Relaxed structures from a DFT study of AlH3(N(CH3)3) adsorbed on Al-terminated θ-CuAl2(001) precovered with 2.2 dmap per nm²

They can include metastable forms and reference structures, such as a clean host or a free molecule. Learned potentials proposed many of the starting structures, and made any amorphous part.

A slab (Al81C23Cu30H60N5O4), relaxed in rev-vdW-DF2 with the first 60 atoms held:
203
Lattice="13.5152 0 0 0 13.5152 0 0 0 30" pbc="T T F"
Al 2.275 0.068 6
Al 5.474 0.428 6
Al 13.447 2.275 6
Al 3.131 2.635 6
Al 7.681 2.771 6
Al 10.88 3.131 6
Al 5.338 4.978 6
Al 8.537 5.338 6
Al 13.087 5.474 6
Al 2.771 5.834 6
Al 10.744 7.681 6
Al 0.428 8.041 6
Al 4.978 8.177 6
Al 8.177 8.537 6
Al 2.635 10.384 6
Al 5.834 10.744 6
Al 10.384 10.88 6
Al 0.068 11.24 6
Al 8.041 13.087 6
Al 11.24 13.447 6
Cu 0 0 7.218
Cu 9.461 1.352 7.218
Cu 5.406 2.703 7.218
Cu 1.352 4.055 7.218
Cu 10.812 5.406 7.218
Cu 6.758 6.758 7.218
Cu 2.703 8.109 7.218
Cu 12.164 9.461 7.218
Cu 8.109 10.812 7.218
Cu 4.055 12.164 7.218
Al 3.987 0.924 8.435
Al 7.186 1.284 8.435
Al 11.736 1.419 8.435
Al 1.419 1.779 8.435
Al 9.393 3.627 8.435
Al 12.591 3.987 8.435
Al 3.627 4.122 8.435
Al 6.826 4.482 8.435
Al 1.284 6.33 8.435
Al 4.482 6.69 8.435
Al 9.033 6.826 8.435
Al 12.232 7.186 8.435
Al 6.69 9.033 8.435
Al 9.889 9.393 8.435
Al 0.924 9.529 8.435
Al 4.122 9.889 8.435
Al 12.096 11.736 8.435
Al 1.779 12.096 8.435
Al 6.33 12.232 8.435
Al 9.529 12.591 8.435
Cu 0 0 9.653
Cu 9.461 1.352 9.653
Cu 5.406 2.703 9.653
Cu 1.352 4.055 9.653
Cu 10.812 5.406 9.653
Cu 6.758 6.758 9.653
Cu 2.703 8.109 9.653
Cu 12.164 9.461 9.653
Cu 8.109 10.812 9.653
Cu 4.055 12.164 9.653
Al 3.105 2.569 10.718
Al 10.938 3.11 10.74
Al 8.516 5.265 10.708
Al 5.789 10.699 10.724
Al 10.399 10.958 10.683
Al 2.263 0.046 10.83
Al 5.489 0.442 10.803
Al 13.456 2.249 10.828
Al 7.677 2.711 10.813
Al 5.295 5.002 10.779
Al 13.114 5.459 10.79
Al 2.716 5.848 10.839
Al 10.687 7.711 10.805
Al 0.449 7.999 10.767
Al 4.935 8.177 10.799
Al 2.633 10.384 10.768
Al 0.091 11.243 10.794
Al 8.032 13.105 10.803
Al 11.258 13.457 10.84
Al 8.154 8.565 10.87
Cu 5.496 2.67 12.144
Cu 1.338 4.045 12.142
Cu 10.868 5.463 12.121
Cu 6.749 6.847 12.144
Cu 12.191 9.398 12.12
Cu 8.056 10.813 12.127
Cu 9.422 1.322 12.153
Cu 2.655 8.045 12.206
Cu 4.068 12.191 12.153
Cu 13.51 13.457 12.204
Al 3.702 4.086 12.927
Al 12.519 7.102 12.871
Al 0.98 9.727 12.893
Al 6.378 12.405 12.869
Al 3.784 1.067 12.952
Al 9.454 3.683 12.974
Al 12.506 3.788 12.973
Al 6.941 4.558 12.974
Al 9.045 6.838 12.974
Al 6.283 9.216 12.982
Al 9.949 9.551 13
Al 9.709 12.474 12.969
Al 4.505 6.626 13.102
Al 11.627 1.352 13.181
Al 1.285 1.832 13.224
Al 12.163 11.568 13.241
Al 1.891 12.175 13.244
Al 3.761 10.003 13.361
Al 7.391 1.801 13.499
Al 1.813 6.011 13.563
O 6.846 0.096 14.252
O 0.158 6.667 14.321
O 9.488 8.202 14.275
H 11.855 0.738 14.787
H 0.641 1.54 14.939
Al 13.423 13.468 14.868
H 12.644 11.891 14.95
O 1.603 12.637 15.112
H 7.854 9.109 15.192
H 4.313 12.073 15.26
H 1.965 3.193 15.442
H 7.701 6.71 15.404
H 11.436 5.483 15.463
H 11.314 7.256 15.499
C 8.767 8.548 15.486
H 6.683 11.23 15.513
H 1.906 8.765 15.606
H 5.356 2.149 15.695
N 7.478 2.247 15.722
H 6.041 3.783 15.71
H 3.567 3.938 15.703
H 0.06 4.383 15.725
C 13.332 6.508 15.713
N 3.395 10.225 15.66
H 10.003 10.301 15.746
H 1.278 10.41 15.711
H 8.328 11.854 15.721
C 6.814 13.388 15.669
H 8.364 4.162 15.764
H 3.496 0.878 15.855
H 9.512 2.805 15.867
N 1.945 5.269 15.852
C 11.837 6.395 15.935
H 4.31 8.338 15.858
H 5.776 0.025 16.02
C 2.518 3.93 16.038
H 5.424 9.7 15.994
C 3.666 11.64 16.044
C 7.282 11.992 16.034
H 8.77 0.652 16.051
C 6.156 2.769 16.122
C 2.067 9.743 16.078
C 8.527 3.167 16.199
C 0.522 5.259 16.217
C 8.305 7.25 16.156
H 0.188 7.406 16.247
H 10.749 13.355 16.189
C 7.727 0.913 16.293
H 3.737 6.246 16.292
C 4.421 9.352 16.263
C 9.648 9.444 16.345
C 2.455 12.544 16.262
H 5.814 6.593 16.435
H 9.181 6.61 16.39
H 11.91 2.04 16.458
C 2.937 0.414 16.685
C 2.714 6.197 16.688
H 2.278 7.199 16.665
H 10.531 8.904 16.72
H 2.084 1.072 16.898
H 11.625 6.367 17.018
H 4.226 11.649 17
H 11.433 11.933 17.004
N 12.618 0.162 17.125
H 2.482 3.643 17.111
H 7.199 11.826 17.122
H 1.858 12.104 17.078
C 11.296 13.019 17.081
H 6.066 2.799 17.227
H 2.004 9.642 17.182
H 9.075 9.838 17.198
C 12.442 1.615 17.322
H 8.505 3.228 17.306
H 0.392 5.157 17.316
N 7.477 7.485 17.345
H 7.61 0.926 17.396
H 13.427 2.099 17.39
C 6.34 6.579 17.4
H 4.317 9.335 17.368
H 3.577 0.36 17.582
H 6.639 5.526 17.613
H 2.743 5.845 17.74
H 10.718 13.257 17.996
H 13.504 12.041 18.121
H 11.871 1.816 18.25
H 5.643 6.897 18.192
C 13.356 13.119 18.271
H 0.813 0.1 18.377
C 8.234 7.414 18.585
H 9.083 8.108 18.567
H 8.633 6.388 18.774
H 12.784 13.266 19.208
H 7.586 7.686 19.432

A slab (Al81C23Cu30H60N5O4), relaxed in rev-vdW-DF2 with the first 60 atoms held:
203
Lattice="13.5152 0 0 0 13.5152 0 0 0 30" pbc="T T F"
Al 2.275 0.068 6
Al 5.474 0.428 6
Al 13.447 2.275 6
Al 3.131 2.635 6
Al 7.681 2.771 6
Al 10.88 3.131 6
Al 5.338 4.978 6
Al 8.537 5.338 6
Al 13.087 5.474 6
Al 2.771 5.834 6
Al 10.744 7.681 6
Al 0.428 8.041 6
Al 4.978 8.177 6
Al 8.177 8.537 6
Al 2.635 10.384 6
Al 5.834 10.744 6
Al 10.384 10.88 6
Al 0.068 11.24 6
Al 8.041 13.087 6
Al 11.24 13.447 6
Cu 0 0 7.218
Cu 9.461 1.352 7.218
Cu 5.406 2.703 7.218
Cu 1.352 4.055 7.218
Cu 10.812 5.406 7.218
Cu 6.758 6.758 7.218
Cu 2.703 8.109 7.218
Cu 12.164 9.461 7.218
Cu 8.109 10.812 7.218
Cu 4.055 12.164 7.218
Al 3.987 0.924 8.435
Al 7.186 1.284 8.435
Al 11.736 1.419 8.435
Al 1.419 1.779 8.435
Al 9.393 3.627 8.435
Al 12.591 3.987 8.435
Al 3.627 4.122 8.435
Al 6.826 4.482 8.435
Al 1.284 6.33 8.435
Al 4.482 6.69 8.435
Al 9.033 6.826 8.435
Al 12.232 7.186 8.435
Al 6.69 9.033 8.435
Al 9.889 9.393 8.435
Al 0.924 9.529 8.435
Al 4.122 9.889 8.435
Al 12.096 11.736 8.435
Al 1.779 12.096 8.435
Al 6.33 12.232 8.435
Al 9.529 12.591 8.435
Cu 0 0 9.653
Cu 9.461 1.352 9.653
Cu 5.406 2.703 9.653
Cu 1.352 4.055 9.653
Cu 10.812 5.406 9.653
Cu 6.758 6.758 9.653
Cu 2.703 8.109 9.653
Cu 12.164 9.461 9.653
Cu 8.109 10.812 9.653
Cu 4.055 12.164 9.653
Al 3.102 2.57 10.714
Al 10.942 3.107 10.741
Al 8.514 5.266 10.708
Al 5.789 10.698 10.723
Al 10.398 10.961 10.68
Al 2.26 0.045 10.826
Al 5.491 0.44 10.803
Al 13.46 2.247 10.826
Al 7.677 2.711 10.812
Al 5.295 5.001 10.778
Al 13.116 5.458 10.791
Al 2.715 5.847 10.84
Al 10.688 7.71 10.806
Al 0.451 7.999 10.767
Al 4.936 8.176 10.799
Al 2.634 10.383 10.769
Al 0.095 11.241 10.795
Al 8.033 13.105 10.803
Al 11.259 13.46 10.845
Al 8.156 8.564 10.868
Cu 5.494 2.666 12.145
Cu 1.341 4.041 12.144
Cu 10.872 5.46 12.122
Cu 6.753 6.847 12.144
Cu 12.194 9.395 12.117
Cu 8.055 10.812 12.125
Cu 9.428 1.325 12.155
Cu 2.656 8.043 12.206
Cu 4.067 12.192 12.152
Cu 13.512 13.457 12.208
Al 3.766 1.072 12.938
Al 3.704 4.086 12.926
Al 12.522 7.1 12.87
Al 0.983 9.724 12.897
Al 6.376 12.402 12.869
Al 9.443 3.689 12.962
Al 12.508 3.778 12.971
Al 6.933 4.557 12.978
Al 9.05 6.839 12.974
Al 6.287 9.213 12.981
Al 9.95 9.552 12.996
Al 9.698 12.478 12.97
Al 4.509 6.625 13.102
Al 11.631 1.34 13.202
Al 1.264 1.831 13.248
Al 12.148 11.572 13.209
Al 1.894 12.174 13.248
Al 3.766 10.002 13.359
Al 7.392 1.797 13.494
Al 1.815 6.008 13.565
O 6.835 0.096 14.252
O 0.159 6.663 14.319
O 9.495 8.204 14.277
H 11.884 0.746 14.816
H 12.623 11.858 14.886
Al 13.417 13.431 14.887
H 0.625 1.506 14.998
O 1.607 12.61 15.134
H 7.868 9.119 15.197
H 4.35 12.062 15.253
H 1.976 3.199 15.439
H 7.717 6.712 15.396
H 11.438 5.476 15.465
H 11.313 7.249 15.494
C 8.777 8.552 15.489
H 6.694 11.226 15.517
H 1.919 8.778 15.63
H 3.589 0.855 15.727
H 5.39 2.138 15.717
N 7.511 2.24 15.711
H 6.073 3.772 15.733
H 3.576 3.947 15.707
H 0.065 4.38 15.732
C 13.333 6.506 15.711
N 3.416 10.23 15.668
H 1.305 10.428 15.732
H 8.347 11.838 15.679
C 6.842 13.383 15.669
H 9.546 2.809 15.821
H 8.387 4.159 15.754
H 10.035 10.291 15.751
N 1.949 5.273 15.85
C 11.838 6.391 15.934
H 4.322 8.339 15.865
H 5.815 0.024 16.049
H 8.809 0.639 15.987
C 2.526 3.937 16.038
H 5.446 9.694 15.986
C 3.699 11.643 16.041
C 7.311 11.984 16.021
C 6.195 2.756 16.136
C 2.09 9.757 16.097
C 8.565 3.161 16.176
C 0.526 5.26 16.218
C 8.308 7.255 16.157
H 0.187 7.406 16.243
C 7.777 0.902 16.268
H 3.737 6.26 16.285
C 4.443 9.354 16.265
C 2.505 12.576 16.252
H 10.742 12.869 16.308
H 5.825 6.561 16.403
H 9.182 6.617 16.405
C 9.665 9.44 16.35
C 3.031 0.453 16.59
C 2.716 6.205 16.684
H 2.274 7.203 16.664
H 10.539 8.888 16.732
H 11.068 1.043 16.775
H 2.204 1.145 16.783
H 12.351 11.136 16.903
H 11.625 6.367 17.016
H 4.262 11.656 16.996
H 2.484 3.648 17.109
H 7.255 11.819 17.11
H 1.936 12.196 17.12
N 12.653 13.208 17.144
C 11.21 13.511 17.07
H 6.121 2.778 17.241
H 2.035 9.658 17.202
H 9.094 9.844 17.199
H 8.564 3.212 17.283
H 0.399 5.162 17.318
N 7.46 7.488 17.331
H 7.695 0.911 17.375
C 6.338 6.563 17.376
H 4.349 9.341 17.371
H 3.686 0.422 17.477
H 13.253 1.651 17.641
H 6.652 5.517 17.602
C 12.786 11.825 17.641
H 2.75 5.851 17.736
H 0.327 11.567 17.782
C 13.285 0.641 18.077
H 10.734 13.334 18.055
H 0.816 0.36 18.248
H 5.624 6.875 18.156
C 8.198 7.437 18.584
H 9.036 8.144 18.575
H 12.261 11.708 18.609
H 8.61 6.419 18.786
H 12.758 0.65 19.051
H 7.532 7.705 19.418

A slab (Al81C23Cu30H60N5O4), relaxed in rev-vdW-DF2 with the first 60 atoms held:
203
Lattice="13.5152 0 0 0 13.5152 0 0 0 30" pbc="T T F"
Al 2.275 0.068 6
Al 5.474 0.428 6
Al 13.447 2.275 6
Al 3.131 2.635 6
Al 7.681 2.771 6
Al 10.88 3.131 6
Al 5.338 4.978 6
Al 8.537 5.338 6
Al 13.087 5.474 6
Al 2.771 5.834 6
Al 10.744 7.681 6
Al 0.428 8.041 6
Al 4.978 8.177 6
Al 8.177 8.537 6
Al 2.635 10.384 6
Al 5.834 10.744 6
Al 10.384 10.88 6
Al 0.068 11.24 6
Al 8.041 13.087 6
Al 11.24 13.447 6
Cu 0 0 7.218
Cu 9.461 1.352 7.218
Cu 5.406 2.703 7.218
Cu 1.352 4.055 7.218
Cu 10.812 5.406 7.218
Cu 6.758 6.758 7.218
Cu 2.703 8.109 7.218
Cu 12.164 9.461 7.218
Cu 8.109 10.812 7.218
Cu 4.055 12.164 7.218
Al 3.987 0.924 8.435
Al 7.186 1.284 8.435
Al 11.736 1.419 8.435
Al 1.419 1.779 8.435
Al 9.393 3.627 8.435
Al 12.591 3.987 8.435
Al 3.627 4.122 8.435
Al 6.826 4.482 8.435
Al 1.284 6.33 8.435
Al 4.482 6.69 8.435
Al 9.033 6.826 8.435
Al 12.232 7.186 8.435
Al 6.69 9.033 8.435
Al 9.889 9.393 8.435
Al 0.924 9.529 8.435
Al 4.122 9.889 8.435
Al 12.096 11.736 8.435
Al 1.779 12.096 8.435
Al 6.33 12.232 8.435
Al 9.529 12.591 8.435
Cu 0 0 9.653
Cu 9.461 1.352 9.653
Cu 5.406 2.703 9.653
Cu 1.352 4.055 9.653
Cu 10.812 5.406 9.653
Cu 6.758 6.758 9.653
Cu 2.703 8.109 9.653
Cu 12.164 9.461 9.653
Cu 8.109 10.812 9.653
Cu 4.055 12.164 9.653
Al 8.512 5.27 10.722
Al 5.795 10.703 10.745
Al 10.415 10.943 10.698
Al 2.248 0.03 10.848
Al 5.515 0.432 10.786
Al 13.459 2.254 10.81
Al 3.095 2.584 10.755
Al 7.678 2.71 10.826
Al 10.928 3.1 10.775
Al 5.31 4.983 10.773
Al 13.126 5.488 10.788
Al 2.743 5.839 10.811
Al 10.699 7.726 10.792
Al 0.458 8.027 10.777
Al 4.959 8.192 10.792
Al 8.194 8.566 10.838
Al 2.606 10.406 10.753
Al 8.056 13.106 10.832
Al 11.258 13.444 10.79
Al 0.059 11.251 10.853
Cu 1.353 4.101 12.148
Cu 10.876 5.448 12.12
Cu 6.804 6.829 12.12
Cu 2.691 8.042 12.145
Cu 12.234 9.473 12.135
Cu 8.109 10.827 12.127
Cu 4.033 12.218 12.146
Cu 9.445 1.339 12.166
Cu 5.499 2.658 12.157
Cu 0.013 13.437 12.179
Al 12.465 7.156 12.835
Al 1.069 9.714 12.95
Al 6.357 12.369 12.859
Al 3.838 1.036 12.96
Al 9.396 3.712 12.957
Al 12.555 3.814 13
Al 3.697 4.095 12.966
Al 6.893 4.549 13.023
Al 4.55 6.605 13.009
Al 9.079 6.862 12.972
Al 6.46 9.152 12.982
Al 10.009 9.582 13.031
Al 9.807 12.497 12.973
Al 11.733 1.338 13.116
Al 1.346 1.817 13.13
Al 3.977 9.96 13.13
Al 1.849 12.2 13.413
Al 7.402 1.739 13.517
Al 1.81 6.138 13.522
Al 12.292 11.626 13.485
O 6.79 0.042 14.234
O 0.091 6.683 14.236
O 9.544 8.203 14.282
H 7.947 9.114 15.248
O 12.645 11.39 15.213
H 0.419 0.391 15.522
H 8.001 6.551 15.489
H 11.193 6.885 15.452
C 8.861 8.543 15.518
H 6.297 11.184 15.548
C 13.337 6.734 15.647
H 8.044 11.563 15.566
H 2.937 0.667 15.732
N 7.631 2.088 15.721
H 11.783 5.219 15.669
N 2.194 6.076 15.729
H 3.69 7.563 15.673
H 2.04 8.194 15.732
N 1.847 12.369 15.694
H 3.924 12.691 15.662
C 6.768 13.302 15.652
H 5.504 2.173 15.838
H 9.713 2.474 15.755
H 6.335 3.741 15.844
H 8.672 3.926 15.77
H 4.108 5.192 15.778
H 10.066 10.331 15.82
H 11.487 0.271 15.917
H 2.75 4.044 15.912
H 1.156 10.387 15.936
H 2.937 10.584 15.946
H 5.765 0.049 16.035
H 8.808 0.374 15.963
C 11.932 6.267 15.978
H 13.458 7.785 15.979
C 7.064 11.852 15.977
H 0.592 4.783 16.085
C 2.7 7.409 16.123
H 6.098 8.496 16.125
C 3.03 13.152 16.104
C 6.383 2.709 16.222
C 8.783 2.904 16.158
C 3.116 5.035 16.223
C 8.449 7.254 16.234
C 0.624 13.061 16.204
C 7.801 0.717 16.256
C 0.855 5.833 16.3
C 1.984 11.019 16.282
C 12.891 12.174 16.339
H 5.785 6.755 16.358
C 9.777 9.415 16.362
H 9.351 6.77 16.639
H 10.705 8.877 16.613
C 11.698 13.06 16.72
C 6.158 7.677 16.858
H 10.804 12.433 16.859
H 11.758 6.355 17.064
H 7.061 11.712 17.068
H 2.769 7.49 17.225
H 13.066 11.483 17.194
H 3.124 13.161 17.209
H 0.851 13.478 17.206
H 6.369 2.709 17.329
H 8.833 2.925 17.264
H 3.183 5.079 17.328
N 7.524 7.503 17.343
H 9.267 9.699 17.294
H 7.726 0.719 17.361
H 0.866 5.979 17.399
H 1.991 11.079 17.388
H 11.891 0.098 17.655
H 5.488 7.925 17.696
H 7.262 5.441 17.883
C 7.574 6.419 18.315
H 4.688 10.398 18.294
H 8.595 6.311 18.709
H 7.352 9.59 18.803
H 5.76 12.829 19.003
H 6.897 6.642 19.155
H 8.009 11.206 19.229
Al 4.984 11.483 19.442
C 7.638 10.255 19.631
H 5.608 8.622 20.164
H 8.443 9.769 20.212
N 6.468 10.52 20.504
H 3.874 11.644 20.598
C 5.93 9.238 21.013
H 7.265 12.327 21.25
H 6.703 8.697 21.586
C 6.876 11.378 21.64
H 5.065 9.439 21.658
H 7.658 10.878 22.237
H 6.003 11.582 22.272

A slab (Al81C23Cu30H60N5O4), relaxed in rev-vdW-DF2 with the first 60 atoms held:
203
Lattice="13.5152 0 0 0 13.5152 0 0 0 32.5" pbc="T T F"
Al 2.275 0.068 6
Al 5.474 0.428 6
Al 13.447 2.275 6
Al 3.131 2.635 6
Al 7.681 2.771 6
Al 10.88 3.131 6
Al 5.338 4.978 6
Al 8.537 5.338 6
Al 13.087 5.474 6
Al 2.771 5.834 6
Al 10.744 7.681 6
Al 0.428 8.041 6
Al 4.978 8.177 6
Al 8.177 8.537 6
Al 2.635 10.384 6
Al 5.834 10.744 6
Al 10.384 10.88 6
Al 0.068 11.24 6
Al 8.041 13.087 6
Al 11.24 13.447 6
Cu 0 0 7.218
Cu 9.461 1.352 7.218
Cu 5.406 2.703 7.218
Cu 1.352 4.055 7.218
Cu 10.812 5.406 7.218
Cu 6.758 6.758 7.218
Cu 2.703 8.109 7.218
Cu 12.164 9.461 7.218
Cu 8.109 10.812 7.218
Cu 4.055 12.164 7.218
Al 3.987 0.924 8.435
Al 7.186 1.284 8.435
Al 11.736 1.419 8.435
Al 1.419 1.779 8.435
Al 9.393 3.627 8.435
Al 12.591 3.987 8.435
Al 3.627 4.122 8.435
Al 6.826 4.482 8.435
Al 1.284 6.33 8.435
Al 4.482 6.69 8.435
Al 9.033 6.826 8.435
Al 12.232 7.186 8.435
Al 6.69 9.033 8.435
Al 9.889 9.393 8.435
Al 0.924 9.529 8.435
Al 4.122 9.889 8.435
Al 12.096 11.736 8.435
Al 1.779 12.096 8.435
Al 6.33 12.232 8.435
Al 9.529 12.591 8.435
Cu 0 0 9.653
Cu 9.461 1.352 9.653
Cu 5.406 2.703 9.653
Cu 1.352 4.055 9.653
Cu 10.812 5.406 9.653
Cu 6.758 6.758 9.653
Cu 2.703 8.109 9.653
Cu 12.164 9.461 9.653
Cu 8.109 10.812 9.653
Cu 4.055 12.164 9.653
Al 8.512 5.268 10.72
Al 10.414 10.942 10.703
Al 5.514 0.432 10.786
Al 13.46 2.252 10.812
Al 3.096 2.583 10.756
Al 7.678 2.706 10.826
Al 10.93 3.101 10.777
Al 5.312 4.983 10.774
Al 13.125 5.483 10.787
Al 2.746 5.838 10.813
Al 10.699 7.724 10.794
Al 0.456 8.021 10.771
Al 4.958 8.19 10.794
Al 8.194 8.566 10.838
Al 2.606 10.406 10.755
Al 5.794 10.705 10.751
Al 8.059 13.107 10.832
Al 11.259 13.442 10.792
Al 2.249 0.028 10.852
Al 0.058 11.247 10.856
Cu 1.357 4.098 12.146
Cu 10.878 5.446 12.122
Cu 6.806 6.827 12.115
Cu 2.694 8.035 12.145
Cu 12.227 9.467 12.135
Cu 8.108 10.829 12.131
Cu 4.041 12.217 12.15
Cu 9.454 1.341 12.164
Cu 5.5 2.658 12.156
Cu 0.015 13.431 12.18
Al 12.47 7.15 12.836
Al 1.063 9.694 12.947
Al 6.369 12.384 12.866
Al 3.838 1.037 12.962
Al 9.394 3.715 12.953
Al 12.563 3.82 13.006
Al 3.701 4.095 12.964
Al 6.888 4.551 13.024
Al 4.559 6.607 13.018
Al 9.076 6.851 12.978
Al 6.462 9.15 12.986
Al 10 9.571 13.034
Al 9.809 12.496 12.979
Al 11.743 1.344 13.111
Al 1.346 1.815 13.133
Al 3.979 9.951 13.128
Al 1.851 12.172 13.398
Al 7.412 1.751 13.511
Al 1.82 6.13 13.53
Al 12.293 11.617 13.487
O 6.812 0.056 14.25
O 0.102 6.683 14.235
O 9.524 8.197 14.28
H 7.892 9.071 15.226
O 12.661 11.379 15.212
H 0.446 0.369 15.526
H 7.945 6.545 15.506
H 11.22 6.985 15.471
C 8.822 8.531 15.51
C 13.358 6.76 15.648
H 6.149 11.272 15.587
H 3.939 12.651 15.64
H 2.963 0.632 15.716
N 7.667 2.118 15.734
H 9.763 2.423 15.729
H 11.754 5.3 15.685
N 2.198 6.047 15.73
H 3.74 7.487 15.698
H 2.107 8.169 15.733
H 7.904 11.559 15.714
N 1.863 12.34 15.694
C 6.721 13.366 15.67
H 8.778 3.914 15.751
H 4.092 5.121 15.783
H 9.949 10.365 15.808
H 11.511 0.263 15.925
H 5.547 2.306 15.864
H 6.451 3.832 15.855
H 2.707 4.002 15.9
H 1.157 10.365 15.947
H 2.936 10.546 15.916
H 5.718 0.183 16
H 8.775 0.362 16.004
C 11.942 6.342 15.993
H 13.513 7.81 15.966
C 8.857 2.89 16.144
H 0.565 4.792 16.089
C 2.738 7.365 16.133
C 6.918 11.911 16.053
C 3.053 13.117 16.091
C 6.454 2.8 16.238
C 3.094 4.981 16.22
C 8.442 7.236 16.233
C 0.645 13.037 16.207
C 7.78 0.749 16.282
C 0.852 5.836 16.304
H 6.068 8.427 16.276
C 1.996 10.99 16.278
C 12.907 12.158 16.341
C 9.698 9.441 16.354
H 5.788 6.691 16.586
H 9.365 6.742 16.573
H 10.646 8.944 16.611
C 11.719 13.048 16.727
H 10.823 12.426 16.867
C 6.197 7.631 17.026
H 11.78 6.439 17.08
H 6.848 11.79 17.147
H 8.928 2.922 17.248
H 2.793 7.439 17.236
H 13.078 11.463 17.193
H 3.156 13.128 17.195
H 0.875 13.454 17.209
H 6.448 2.814 17.346
H 3.156 5.015 17.325
H 9.17 9.702 17.283
H 7.701 0.765 17.39
H 0.867 5.983 17.402
N 7.597 7.487 17.398
H 2.022 11.048 17.384
H 11.919 0.083 17.662
H 5.601 7.889 17.915
H 7.464 5.448 18.067
C 7.761 6.466 18.419
H 8.812 6.429 18.741
H 7.141 6.713 19.293
H 11.851 2.914 19.5
H 10.816 1.448 19.595
H 9.945 4.358 19.704
H 8.855 2.929 19.773
C 11.39 2.186 20.181
C 9.461 3.634 20.371
H 12.18 1.674 20.745
N 10.502 2.9 21.128
H 8.811 4.171 21.073
H 12.157 5.182 21.053
H 9.245 1.209 21.473
C 9.86 1.927 22.044
Al 11.607 4.247 22.248
H 10.639 1.387 22.596
H 9.228 2.469 22.757
H 12.66 3.244 22.933
H 10.444 4.859 23.174
